Relaxed structures: Fd-3m La2Sn2O7(100) on Pm-3m SrTiO3(100)

1 cell of La2Sn2O7(100) on 4 of SrTiO3(100), with [01-1] along [010]; the film is strained by +3.1% and +3.1% in the plane and −2.5% along its normal. The learned potential PET-MAD placed the film on the substrate, for up to three pairs of terminations. DFT then relaxed up to 6 Å on each side of the interface, with the rest of the substrate held and the rest of the film rigid, and the same atoms of each slab alone.

The interface (14 La, 109 O, 14 Sn, 20 Sr and 20 Ti atoms), relaxed in r2SCAN+rVV10:
177
Lattice="7.804 0 0 0 7.804 0 0 0 51.84" pbc="T T F"
O 1.948 1.948 6.778
O 5.85 1.948 6.778
O 1.948 5.85 6.778
O 5.85 5.85 6.778
Sr 0.004 0.002 6.986
Sr 3.906 0.002 6.986
Sr 0.004 3.904 6.986
Sr 3.906 3.904 6.986
O 3.901 1.949 8.724
O 7.803 1.949 8.724
Ti 1.952 1.952 8.678
Ti 5.854 1.952 8.678
O 1.95 3.9 8.723
O 5.852 3.9 8.723
Ti 1.952 5.854 8.678
O 3.901 5.851 8.724
Ti 5.854 5.854 8.678
O 7.803 5.851 8.724
O 1.95 7.802 8.723
O 5.852 7.802 8.723
Sr 0.002 0.001 10.732
Sr 3.904 0.001 10.732
O 1.95 1.949 10.689
O 5.852 1.949 10.689
Sr 0.002 3.903 10.732
Sr 3.904 3.903 10.732
O 1.95 5.851 10.689
O 5.852 5.851 10.689
O 1.951 0 12.624
O 5.853 0 12.624
O 0 1.951 12.624
Ti 1.951 1.951 12.624
O 3.902 1.951 12.624
Ti 5.853 1.951 12.624
O 1.951 3.902 12.624
O 5.853 3.902 12.624
O 0 5.853 12.624
Ti 1.951 5.853 12.624
O 3.902 5.853 12.624
Ti 5.853 5.853 12.624
Sr 0 0 14.575
Sr 3.902 0 14.575
O 1.951 1.951 14.575
O 5.853 1.951 14.575
Sr 0 3.902 14.575
Sr 3.902 3.902 14.575
O 1.951 5.853 14.575
O 5.853 5.853 14.575
O 1.951 0 16.526
O 5.853 0 16.526
O 0 1.951 16.526
Ti 1.951 1.951 16.526
O 3.902 1.951 16.526
Ti 5.853 1.951 16.526
O 1.951 3.902 16.526
O 5.853 3.902 16.526
O 0 5.853 16.526
Ti 1.951 5.853 16.526
O 3.902 5.853 16.526
Ti 5.853 5.853 16.526
Sr 0 0 18.477
Sr 3.902 0 18.477
O 1.951 1.951 18.477
O 5.853 1.951 18.477
Sr 0 3.902 18.477
Sr 3.902 3.902 18.477
O 1.951 5.853 18.477
O 5.853 5.853 18.477
O 3.906 5.773 20.331
O 2.021 0.011 20.379
O 5.786 0.01 20.377
O -0.001 1.88 20.404
Ti 1.942 1.945 20.403
Ti 5.854 1.944 20.404
Ti 1.958 5.873 20.441
Ti 5.832 5.872 20.438
O 3.902 2.012 20.491
O 1.885 3.882 20.453
O 5.919 3.883 20.454
O 0.004 5.914 20.457
Sr 7.792 3.9 22.335
Sr 3.896 3.993 22.301
O 2.092 5.933 22.337
O 5.74 5.937 22.342
O 1.862 1.846 22.43
O 5.94 1.843 22.428
Sr 7.791 7.745 22.355
Sr 3.888 7.803 22.459
O 0.017 5.708 23.956
O 5.578 3.841 24.134
O 2.224 3.853 24.137
Ti 1.947 1.964 24.282
Ti 5.855 1.971 24.282
Ti 1.827 5.965 24.341
Ti 5.846 5.988 24.349
O 1.731 0.035 24.371
O 6.077 0.043 24.374
O 3.939 5.997 24.437
O 3.896 1.798 24.47
O 0 2.508 24.509
La 3.894 3.926 25.989
O 1.542 5.365 26.11
O 6.275 5.367 26.088
Sn 7.8 3.888 26.204
O 1.603 2.563 26.591
O 6.193 2.564 26.59
O 3.906 5.535 27.591
O 3.898 2.388 27.95
O 7.8 4.498 28.131
La 1.955 6.116 28.411
La 5.857 6.115 28.402
Sn 1.971 2.321 28.564
Sn 5.827 2.32 28.563
O 7.801 2.024 29.231
O 2.313 0.629 29.619
O 5.487 0.627 29.618
O 2.261 3.934 29.756
O 5.541 3.933 29.755
O 0.001 6.351 29.84
O 3.901 6.224 30.285
La 7.801 4.319 30.931
Sn 3.899 0.351 31.018
La 7.801 0.349 31.098
Sn 3.904 4.315 31.058
O 3.901 2.358 31.862
O 2.302 0.041 32.315
O 5.488 0.055 32.326
O 0 2.357 32.32
O 2.317 4.662 32.326
O 5.502 4.673 32.312
O 7.802 6.258 32.779
La 1.95 2.359 33.625
La 5.854 2.355 33.625
Sn 1.95 6.259 33.625
Sn 5.853 6.258 33.625
O 3.902 6.258 34.468
O 6.203 0.038 34.936
O 1.585 0.055 34.922
O 3.901 2.357 34.928
O 1.599 4.673 34.934
O 6.217 4.659 34.923
O 0.002 2.357 35.387
Sn 0 0.406 36.233
La 3.901 0.407 36.233
La 3.903 4.308 36.232
Sn 7.803 4.309 36.233
O 7.803 6.26 37.079
O 1.6 0.771 37.529
O 6.218 0.76 37.543
O 6.204 3.943 37.532
O 1.586 3.957 37.543
O 3.902 6.258 37.538
O 3.9 2.356 37.997
Sn 5.909 2.356 38.789
La 5.895 6.259 38.807
Sn 1.91 2.358 38.866
La 1.901 6.258 38.89
O 0.002 2.355 39.647
O 5.55 0.755 40.059
O 5.552 3.959 40.054
O 7.763 6.26 40.135
O 2.244 0.761 40.284
O 2.244 3.953 40.286
O 3.778 6.259 40.564
Sn 3.985 0.479 41.286
Sn 3.988 4.236 41.284
La 7.591 0.411 41.628
La 7.594 4.307 41.632
O 3.914 2.359 42.186
O 5.287 4.787 42.655
O 5.28 7.731 42.661
O 7.332 2.356 42.778
O 7.706 6.261 42.961
Sn 6.028 6.259 44.139
La 5.614 2.357 44.241
O 6.034 0.193 45.093
O 6.03 4.518 45.088

The strained slab of Fd-3m La2Sn2O7(100) alone (14 La, 49 O and 14 Sn atoms), relaxed in r2SCAN+rVV10:
77
Lattice="7.804 0 0 0 7.804 0 0 0 33.6" pbc="T T F"
La 3.885 3.851 7.274
O 1.65 4.888 7.258
O 6.139 4.872 7.273
Sn 0 3.776 7.657
O 1.47 2.313 7.96
O 6.368 2.286 7.963
O 3.896 5.565 8.635
O 3.908 2.458 9.16
O 0.003 4.547 9.489
La 5.865 6.045 9.567
La 1.935 6.052 9.571
Sn 1.966 2.28 9.866
Sn 5.847 2.277 9.862
O 0.005 2.117 10.657
O 2.348 0.584 10.847
O 5.462 0.584 10.85
O 2.29 3.942 10.979
O 5.521 3.938 10.977
O 7.803 6.397 11.036
O 3.905 6.193 11.47
La 0.001 4.319 12.16
Sn 3.903 0.311 12.26
Sn 3.907 4.308 12.306
La 7.803 0.333 12.359
O 3.904 2.349 13.108
O 2.306 0.032 13.561
O 5.491 0.046 13.572
O 0.003 2.348 13.566
O 2.32 4.653 13.572
O 5.505 4.664 13.558
O 0.002 6.249 14.025
La 5.857 2.346 14.871
La 1.953 2.35 14.871
Sn 5.856 6.249 14.871
Sn 1.953 6.25 14.871
O 3.905 6.249 15.714
O 1.588 0.046 16.168
O 6.207 0.029 16.182
O 3.905 2.348 16.174
O 1.602 4.664 16.18
O 6.221 4.65 16.169
O 0.005 2.349 16.634
Sn 0.003 0.397 17.479
La 3.904 0.398 17.48
Sn 0.003 4.3 17.48
La 3.906 4.299 17.478
O 0.002 6.251 18.325
O 1.603 0.762 18.776
O 6.222 0.751 18.789
O 1.589 3.948 18.789
O 6.208 3.933 18.778
O 3.905 6.25 18.784
O 3.903 2.347 19.243
Sn 5.912 2.346 20.035
Sn 1.913 2.349 20.112
La 1.905 6.249 20.136
La 5.898 6.25 20.053
O 0.005 2.346 20.893
O 5.554 0.746 21.305
O 5.555 3.95 21.3
O 7.766 6.251 21.381
O 2.248 0.752 21.53
O 2.248 3.944 21.532
O 3.781 6.25 21.81
Sn 3.989 0.47 22.532
Sn 3.991 4.227 22.53
La 7.595 0.402 22.874
La 7.597 4.298 22.878
O 3.917 2.35 23.432
O 5.291 4.778 23.901
O 5.284 7.722 23.907
O 7.335 2.347 24.024
O 7.709 6.252 24.207
Sn 6.031 6.25 25.385
La 5.617 2.349 25.487
O 6.037 0.184 26.339
O 6.033 4.509 26.334

The interface (14 La, 109 O, 14 Sn, 20 Sr and 20 Ti atoms), relaxed in r2SCAN+rVV10:
177
Lattice="7.804 0 0 0 7.804 0 0 0 51.84" pbc="T T F"
O 1.948 1.948 6.772
O 5.85 1.948 6.772
O 1.948 5.85 6.772
O 5.85 5.85 6.772
Sr 0.004 0.002 6.981
Sr 3.906 0.002 6.981
Sr 0.004 3.904 6.981
Sr 3.906 3.904 6.981
O 3.901 1.949 8.718
O 7.803 1.949 8.718
Ti 1.952 1.952 8.673
Ti 5.854 1.952 8.673
O 1.95 3.9 8.717
O 5.852 3.9 8.717
Ti 1.952 5.854 8.673
O 3.901 5.851 8.718
Ti 5.854 5.854 8.673
O 7.803 5.851 8.718
O 1.95 7.802 8.717
O 5.852 7.802 8.717
Sr 0.002 0.001 10.726
Sr 3.904 0.001 10.726
O 1.95 1.949 10.684
O 5.852 1.949 10.684
Sr 0.002 3.903 10.726
Sr 3.904 3.903 10.726
O 1.95 5.851 10.684
O 5.852 5.851 10.684
O 1.951 0 12.619
O 5.853 0 12.619
O 0 1.951 12.619
Ti 1.951 1.951 12.619
O 3.902 1.951 12.619
Ti 5.853 1.951 12.619
O 1.951 3.902 12.619
O 5.853 3.902 12.619
O 0 5.853 12.619
Ti 1.951 5.853 12.619
O 3.902 5.853 12.619
Ti 5.853 5.853 12.619
Sr 0 0 14.57
Sr 3.902 0 14.57
O 1.951 1.951 14.57
O 5.853 1.951 14.57
Sr 0 3.902 14.57
Sr 3.902 3.902 14.57
O 1.951 5.853 14.57
O 5.853 5.853 14.57
O 1.951 0 16.521
O 5.853 0 16.521
O 0 1.951 16.521
Ti 1.951 1.951 16.521
O 3.902 1.951 16.521
Ti 5.853 1.951 16.521
O 1.951 3.902 16.521
O 5.853 3.902 16.521
O 0 5.853 16.521
Ti 1.951 5.853 16.521
O 3.902 5.853 16.521
Ti 5.853 5.853 16.521
Sr 0 0 18.472
Sr 3.902 0 18.472
O 1.951 1.951 18.472
O 5.853 1.951 18.472
Sr 0 3.902 18.472
Sr 3.902 3.902 18.472
O 1.951 5.853 18.472
O 5.853 5.853 18.472
O 5.929 0.007 20.378
O 3.915 1.88 20.428
Ti 5.867 1.936 20.408
O 7.792 2.019 20.429
O 2.018 3.91 20.383
Ti 1.971 5.848 20.353
O 3.884 5.928 20.38
Ti 5.866 5.857 20.448
O 1.873 7.785 20.442
Ti 1.962 1.958 20.489
O 5.786 3.902 20.459
O 7.797 5.784 20.467
Sr 3.922 0.042 22.33
Sr 3.947 3.868 22.326
Sr 0.029 0.059 22.367
O 5.856 1.865 22.419
O 1.951 1.97 22.36
Sr 0.009 3.839 22.372
O 1.992 5.774 22.362
O 5.717 5.956 22.371
O 5.984 3.915 24.106
Ti 1.919 5.84 24.141
O 7.763 5.996 24.208
O 2.139 7.746 24.195
O 5.609 0.034 24.325
Ti 5.914 5.985 24.341
O 7.784 1.83 24.433
Ti 5.946 1.88 24.364
O 3.872 2.38 24.397
O 1.675 3.945 24.432
O 3.789 5.494 24.412
Ti 2.018 1.754 24.634
Sn 4.246 3.956 25.741
La 0.041 3.975 26.152
O 5.661 5.434 26.168
O 2.178 1.709 26.379
O 5.71 2.694 26.357
O 0.512 6.001 27.062
O 2.89 4.161 27.16
O 5.232 0.43 27.634
O 0.198 2.435 27.877
La 6.306 6.476 28.324
Sn 6.021 2.12 28.404
Sn 2.21 2.43 28.369
La 2.216 6.295 28.41
O 4.109 2.444 29.207
O 1.941 0.743 29.532
O 6.431 3.919 29.541
O 1.882 4.02 29.61
O 4.248 6.22 29.638
O 6.559 0.765 29.815
O 0.376 6.273 30.134
La 4.271 0.358 30.93
Sn 0.294 4.289 30.91
La 4.258 4.315 30.915
Sn 0.366 0.401 30.984
O 0.342 2.34 31.779
O 1.929 0.037 32.243
O 6.547 0.022 32.232
O 4.245 2.338 32.238
O 6.561 4.644 32.243
O 1.943 4.655 32.23
O 4.243 6.24 32.697
La 2.294 2.337 33.543
La 6.195 2.341 33.542
Sn 2.294 6.24 33.542
Sn 6.195 6.241 33.542
O 0.343 6.239 34.386
O 5.83 0.036 34.84
O 0.342 2.339 34.846
O 2.658 4.641 34.841
O 2.644 0.02 34.854
O 5.844 4.655 34.852
O 4.247 2.339 35.305
La 0.341 0.388 36.151
Sn 4.245 0.388 36.15
La 0.344 4.289 36.15
Sn 4.244 4.29 36.151
O 4.244 6.242 36.997
O 5.845 0.753 37.447
O 2.645 3.924 37.45
O 2.659 0.742 37.461
O 5.831 3.939 37.461
O 0.343 6.24 37.455
O 0.341 2.338 37.914
Sn 2.313 2.321 38.733
Sn 6.157 2.318 38.737
La 6.134 6.255 38.741
La 2.342 6.346 38.813
O 4.235 2.331 39.561
O 1.687 0.7 39.822
O 6.46 0.695 39.987
O 2.069 3.918 40.146
O 4.292 6.181 40.149
O 6.466 3.865 40.255
O 0.341 6.108 40.467
Sn 0.252 0.339 41.21
Sn 0.41 4.197 41.24
La 4.209 4.049 41.406
La 4.645 0.186 41.793
O 0.394 2.309 42.005
O 1.942 -0.001 42.337
O 6.695 7.647 42.569
O 3.722 2.23 42.813
O 3.938 5.843 43.005
O 1.211 4.615 43.111
Sn 2.136 6.308 43.64
La 1.818 1.886 43.827
O 1.979 7.662 45.017

The strained slab of Fd-3m La2Sn2O7(100) alone (14 La, 49 O and 14 Sn atoms), relaxed in r2SCAN+rVV10:
77
Lattice="7.804 0 0 0 7.804 0 0 0 33.6" pbc="T T F"
O 5.472 3.842 6.622
La 7.526 3.683 7.814
Sn 4.128 3.99 8.001
O 2.444 3.06 8.537
O 3.662 5.784 8.647
O 0.062 5.606 8.838
O 5.465 0.763 9.082
O 5.62 3.811 9.304
O 0.139 2.27 9.641
La 5.809 6.498 9.846
La 1.884 6.078 10.246
Sn 5.97 2.124 10.436
Sn 2.021 2.278 10.412
O 3.928 2.21 11.18
O 1.687 0.534 11.402
O 1.736 3.93 11.506
O 4.005 6.15 11.501
O 6.327 0.527 11.657
O 6.327 3.564 11.819
O 0.157 6.1 12.09
La 4.16 4.207 12.843
Sn 0.137 0.216 12.911
La 4.077 0.197 12.904
Sn 0.144 4.178 12.914
O 0.16 2.205 13.734
O 4.063 2.203 14.193
O 1.762 4.52 14.184
O 6.38 4.509 14.198
O 1.747 7.706 14.198
O 6.366 7.691 14.187
O 4.061 6.104 14.651
La 2.113 2.201 15.497
La 6.013 2.206 15.497
Sn 2.112 6.105 15.497
Sn 6.013 6.106 15.497
O 0.161 6.104 16.34
O 0.161 2.203 16.8
O 2.477 4.505 16.796
O 5.662 4.519 16.807
O 2.462 7.689 16.808
O 5.648 7.705 16.794
O 4.065 2.204 17.26
La 0.16 0.253 18.106
Sn 4.063 0.253 18.105
La 0.162 4.154 18.105
Sn 4.063 4.155 18.106
O 4.062 6.107 18.951
O 2.478 0.607 19.415
O 5.664 0.618 19.402
O 2.464 3.789 19.404
O 5.649 3.804 19.415
O 0.161 6.105 19.41
O 0.16 2.202 19.869
Sn 2.132 2.186 20.688
Sn 5.976 2.183 20.691
La 5.952 6.12 20.696
La 2.16 6.21 20.768
O 4.053 2.196 21.515
O 1.505 0.565 21.776
O 6.279 0.56 21.941
O 1.887 3.783 22.1
O 4.11 6.045 22.104
O 6.284 3.73 22.21
O 0.16 5.973 22.422
Sn 0.071 0.204 23.165
Sn 0.229 4.062 23.194
La 4.027 3.914 23.36
La 4.463 0.051 23.747
O 0.213 2.174 23.96
O 1.761 7.668 24.292
O 6.513 7.512 24.523
O 3.541 2.095 24.767
O 3.757 5.708 24.959
O 1.03 4.48 25.065
Sn 1.954 6.173 25.594
La 1.637 1.751 25.782
O 1.797 7.527 26.971

The interface (14 La, 109 O, 14 Sn, 20 Sr and 20 Ti atoms), relaxed in r2SCAN+rVV10:
177
Lattice="7.804 0 0 0 7.804 0 0 0 50.4" pbc="T T F"
O 1.948 1.948 6.684
O 5.85 1.948 6.684
O 1.948 5.85 6.684
O 5.85 5.85 6.684
Sr 0.004 0.002 6.893
Sr 3.906 0.002 6.893
Sr 0.004 3.904 6.893
Sr 3.906 3.904 6.893
O 3.901 1.949 8.63
O 7.803 1.949 8.63
Ti 1.952 1.952 8.585
Ti 5.854 1.952 8.585
O 1.95 3.9 8.629
O 5.852 3.9 8.629
Ti 1.952 5.854 8.585
O 3.901 5.851 8.63
Ti 5.854 5.854 8.585
O 7.803 5.851 8.63
O 1.95 7.802 8.629
O 5.852 7.802 8.629
Sr 0.002 0.001 10.638
Sr 3.904 0.001 10.638
O 1.95 1.949 10.596
O 5.852 1.949 10.596
Sr 0.002 3.903 10.638
Sr 3.904 3.903 10.638
O 1.95 5.851 10.596
O 5.852 5.851 10.596
O 1.951 0 12.531
O 5.853 0 12.531
O 0 1.951 12.531
Ti 1.951 1.951 12.531
O 3.902 1.951 12.531
Ti 5.853 1.951 12.531
O 1.951 3.902 12.531
O 5.853 3.902 12.531
O 0 5.853 12.531
Ti 1.951 5.853 12.531
O 3.902 5.853 12.531
Ti 5.853 5.853 12.531
Sr 0 0 14.482
Sr 3.902 0 14.482
O 1.951 1.951 14.482
O 5.853 1.951 14.482
Sr 0 3.902 14.482
Sr 3.902 3.902 14.482
O 1.951 5.853 14.482
O 5.853 5.853 14.482
O 1.951 0 16.433
O 5.853 0 16.433
O 0 1.951 16.433
Ti 1.951 1.951 16.433
O 3.902 1.951 16.433
Ti 5.853 1.951 16.433
O 1.951 3.902 16.433
O 5.853 3.902 16.433
O 0 5.853 16.433
Ti 1.951 5.853 16.433
O 3.902 5.853 16.433
Ti 5.853 5.853 16.433
Sr 0 0 18.384
Sr 3.902 0 18.384
O 1.951 1.951 18.384
O 5.853 1.951 18.384
Sr 0 3.902 18.384
Sr 3.902 3.902 18.384
O 1.951 5.853 18.384
O 5.853 5.853 18.384
O 0.004 2.034 20.289
O 0.007 5.77 20.347
Ti 1.941 5.864 20.285
O 3.91 5.928 20.295
Ti 5.828 5.868 20.291
O 1.876 7.793 20.291
O 5.938 7.79 20.309
Ti 1.928 1.945 20.372
O 3.907 1.879 20.356
Ti 5.854 1.957 20.372
O 2.03 3.911 20.378
O 5.783 3.909 20.369
Sr 7.776 0.049 22.318
Sr 3.895 0.088 22.263
O 1.888 1.861 22.288
O 5.932 1.882 22.288
Sr 3.882 3.804 22.316
Sr 7.794 3.889 22.255
O 2.007 5.944 22.271
O 5.835 5.912 22.291
O 3.922 1.984 24.054
Ti 1.946 5.894 24.073
Ti 5.694 5.854 24.1
O 0.076 5.979 24.143
O 1.774 3.89 24.165
O 6.096 3.896 24.195
O 3.922 5.544 24.154
O 0.015 1.781 24.301
Ti 1.885 2.063 24.384
Ti 5.943 2.062 24.391
O 2.367 7.694 24.397
O 5.504 7.697 24.397
Sn 3.916 0.638 25.744
O 2.287 1.833 26.194
O 5.544 1.836 26.199
La 0.015 4.277 26.213
O 0.02 6.372 27.119
O 3.925 7.157 27.141
O 2.095 4.433 27.245
O 5.742 4.439 27.243
O 0.015 2.631 27.888
La 1.909 6.502 28.408
La 5.937 6.509 28.412
Sn 1.958 2.829 28.477
Sn 5.878 2.833 28.477
O 3.92 2.619 29.093
O 1.669 1.133 29.644
O 6.169 1.136 29.646
O 3.921 6.586 29.807
O 1.654 4.308 29.865
O 6.187 4.312 29.863
O 0.02 6.64 30.23
Sn 0.016 0.792 31.003
La 3.919 0.751 30.994
Sn 0.02 4.692 31.083
La 3.921 4.739 31.116
O 0.017 2.735 31.888
O 6.223 0.417 32.34
O 3.921 2.733 32.346
O 1.619 5.05 32.338
O 1.604 0.432 32.351
O 6.237 5.039 32.351
O 3.918 6.635 32.805
La 1.97 2.732 33.651
La 5.87 2.736 33.651
Sn 1.969 6.635 33.65
Sn 5.87 6.636 33.65
O 0.018 6.634 34.494
O 5.505 0.431 34.947
O 2.334 5.036 34.949
O 2.32 0.415 34.962
O 0.018 2.734 34.953
O 5.519 5.05 34.96
O 3.922 2.734 35.413
La 0.017 0.784 36.259
Sn 3.92 0.783 36.258
La 0.019 4.684 36.258
Sn 3.92 4.686 36.259
O 3.919 6.637 37.105
O 2.335 1.137 37.569
O 5.521 1.148 37.555
O 2.321 4.319 37.558
O 5.506 4.334 37.569
O 0.018 6.635 37.563
O 0.017 2.733 38.022
Sn 1.989 2.732 38.845
Sn 5.852 2.735 38.896
La 2.018 6.636 38.85
La 5.826 6.632 38.909
O 3.911 2.735 39.746
O 1.635 1.091 40.082
O 6.223 1.089 40.149
O 1.636 4.377 40.081
O 6.228 4.376 40.15
O 3.889 6.636 40.237
O 7.796 6.635 40.674
Sn 0.054 0.794 41.377
Sn 0.057 4.673 41.379
La 3.734 0.843 41.65
La 3.728 4.627 41.653
O 0.007 2.733 41.968
O 1.59 0.7 42.742
O 1.591 4.762 42.744
O 6.459 0.562 42.944
O 3.53 2.731 42.946
O 6.457 4.911 42.942
O 3.976 6.639 43.168
Sn 5.859 6.637 43.528
La 1.452 2.725 43.754

The strained slab of Fd-3m La2Sn2O7(100) alone (14 La, 49 O and 14 Sn atoms), relaxed in r2SCAN+rVV10:
77
Lattice="7.804 0 0 0 7.804 0 0 0 30.72" pbc="T T F"
La 0.019 4.201 6.522
O 2.057 1.544 7.138
O 5.786 1.549 7.137
Sn 3.922 1.134 7.231
O 0.02 6.234 7.379
O 3.923 7.018 7.423
O 2.066 4.345 7.582
O 5.776 4.347 7.584
O 0.019 2.814 8.347
La 1.922 6.42 8.686
La 5.924 6.422 8.688
Sn 1.897 2.757 8.888
Sn 5.945 2.76 8.889
O 3.921 2.221 9.14
O 1.639 1.109 10.121
O 6.203 1.111 10.121
O 3.922 6.569 10.169
O 1.742 4.248 10.279
O 6.104 4.251 10.28
O 0.02 6.558 10.586
Sn 0.018 0.732 11.411
La 3.921 0.698 11.401
Sn 0.022 4.65 11.47
La 3.923 4.776 11.568
O 0.019 2.712 12.293
O 6.224 0.394 12.745
O 1.62 5.027 12.743
O 1.606 0.408 12.757
O 3.922 2.71 12.751
O 6.239 5.016 12.757
O 3.92 6.611 13.21
La 1.972 2.708 14.056
La 5.872 2.713 14.056
Sn 1.971 6.612 14.056
Sn 5.872 6.612 14.056
O 0.02 6.611 14.899
O 2.321 0.392 15.367
O 5.507 0.408 15.353
O 0.02 2.71 15.359
O 2.335 5.012 15.354
O 5.521 5.026 15.365
O 3.924 2.711 15.818
La 0.018 0.76 16.665
Sn 3.922 0.759 16.664
La 0.021 4.661 16.663
Sn 3.921 4.662 16.664
O 3.921 6.613 17.51
O 2.337 1.113 17.974
O 5.522 1.125 17.96
O 2.322 4.296 17.963
O 5.508 4.311 17.974
O 0.02 6.612 17.969
O 0.018 2.709 18.427
Sn 1.991 2.709 19.251
Sn 5.854 2.711 19.301
La 2.019 6.612 19.255
La 5.828 6.609 19.314
O 3.913 2.711 20.151
O 1.637 1.068 20.488
O 1.638 4.353 20.486
O 6.225 1.066 20.554
O 6.229 4.353 20.555
O 3.891 6.612 20.642
O 7.798 6.612 21.079
Sn 0.056 0.77 21.782
Sn 0.059 4.649 21.784
La 3.735 0.82 22.055
La 3.729 4.603 22.059
O 0.009 2.71 22.373
O 1.592 0.677 23.147
O 1.593 4.739 23.15
O 6.46 0.538 23.349
O 6.459 4.887 23.347
O 3.531 2.708 23.351
O 3.978 6.615 23.573
Sn 5.861 6.613 23.933
La 1.453 2.701 24.16
